Relaxed surfaces of Pd3Pt2 (I4/mmm)

Miller indices refer to the conventional cell with roughly a = 2.7 Å, c = 19.6 Å. A slab's termination, or an adsorbate's site, needn't be the most stable one. Unless it was free, the lattice is the bulk crystal's, which may come from another functional.

A (105) slab (18 Pd and 12 Pt atoms), relaxed in PBEsol:
30
Lattice="2.7506 0 0 -1.3753 11.9031 0 0 0 25.5105" pbc="T T F"
Pd 1.375 2.389 7.122
Pd 1.375 7.129 7.098
Pd 1.375 11.865 7.122
Pt 0 4.762 7.178
Pt 0 9.492 7.182
Pd 1.375 0.787 9.369
Pt 0 3.166 9.403
Pd 1.375 5.559 9.405
Pt 0 7.928 9.406
Pd 1.375 10.323 9.413
Pt 0 1.575 11.624
Pd 1.375 3.961 11.64
Pt 0 6.34 11.639
Pd 1.375 8.731 11.641
Pd 0 11.104 11.635
Pd 1.375 2.366 13.87
Pt 0 4.752 13.887
Pd 1.375 7.126 13.875
Pd 0 9.499 13.869
Pt 1.375 11.89 13.872
Pd 1.375 0.768 16.106
Pt 0 3.162 16.108
Pd 1.375 5.54 16.142
Pd 0 7.908 16.098
Pt 1.375 10.302 16.104
Pt 0 1.565 18.333
Pt 1.375 8.739 18.328
Pd 1.375 3.939 18.389
Pd 0 6.365 18.389
Pd 0 11.102 18.413

A (107) slab (18 Pd and 12 Pt atoms), relaxed in PBEsol:
30
Lattice="2.7506 0 0 -1.3753 13.6777 0 0 0 25.6183" pbc="T T F"
Pd 0 11.258 7.267
Pt 1.375 13.534 7.636
Pd 1.375 2.142 7.931
Pt 0 4.431 8.36
Pd 1.375 6.752 8.62
Pd 0 9.107 8.957
Pt 1.375 11.455 9.564
Pd 1.375 0.161 9.963
Pt 0 2.493 10.328
Pd 1.375 4.848 10.679
Pd 0 7.186 10.966
Pt 1.375 9.499 11.396
Pd 0 11.866 11.869
Pt 0 0.539 12.294
Pd 1.375 2.887 12.646
Pd 0 5.235 12.972
Pt 1.375 7.582 13.325
Pd 0 9.933 13.749
Pt 1.375 12.3 14.222
Pd 1.375 0.936 14.652
Pd 0 3.274 14.939
Pt 1.375 5.628 15.291
Pd 0 7.961 15.656
Pt 1.375 10.344 16.054
Pd 0 12.692 16.661
Pd 0 1.369 16.998
Pt 1.375 3.69 17.259
Pd 0 5.979 17.688
Pt 1.375 8.265 17.982
Pd 0 10.541 18.351

A (103) slab (18 Pd and 12 Pt atoms), relaxed in PBEsol:
30
Lattice="2.7506 0 0 -1.3753 10.5557 0 0 0 28.9609" pbc="T T F"
Pd 0 3.389 7.228
Pt 1.375 1.147 7.739
Pd 1.375 9.435 8.12
Pt 0 7.183 8.646
Pd 1.375 4.887 9.042
Pd 0 2.534 9.734
Pt 1.375 0.163 10.228
Pd 1.375 8.394 10.692
Pt 0 6.074 11.162
Pd 1.375 3.789 11.695
Pd 0 1.46 12.219
Pt 0 9.655 12.712
Pd 1.375 7.322 13.212
Pt 0 5.007 13.724
Pd 1.375 2.679 14.235
Pd 0 0.351 14.726
Pt 0 8.579 15.237
Pd 1.375 6.263 15.749
Pt 0 3.93 16.249
Pd 1.375 1.57 16.742
Pd 1.375 9.797 17.266
Pt 0 7.512 17.799
Pd 1.375 5.192 18.269
Pt 0 2.867 18.733
Pd 1.375 0.495 19.227
Pd 1.375 8.699 19.919
Pt 0 6.403 20.314
Pd 1.375 4.151 20.841
Pt 0 1.882 21.222
Pd 0 10.197 21.733

A (001) slab (6 Pd and 4 Pt atoms), relaxed in PBEsol:
10
Lattice="2.7506 0 0 0 2.7506 0 0 0 31.777" pbc="T T F"
Pd 0 0 7.18
Pt 1.375 1.375 9.091
Pd 0 0 11.029
Pt 1.375 1.375 12.971
Pd 0 0 14.92
Pd 1.375 1.375 16.857
Pt 0 0 18.806
Pd 1.375 1.375 20.748
Pt 0 0 22.686
Pd 1.375 1.375 24.597
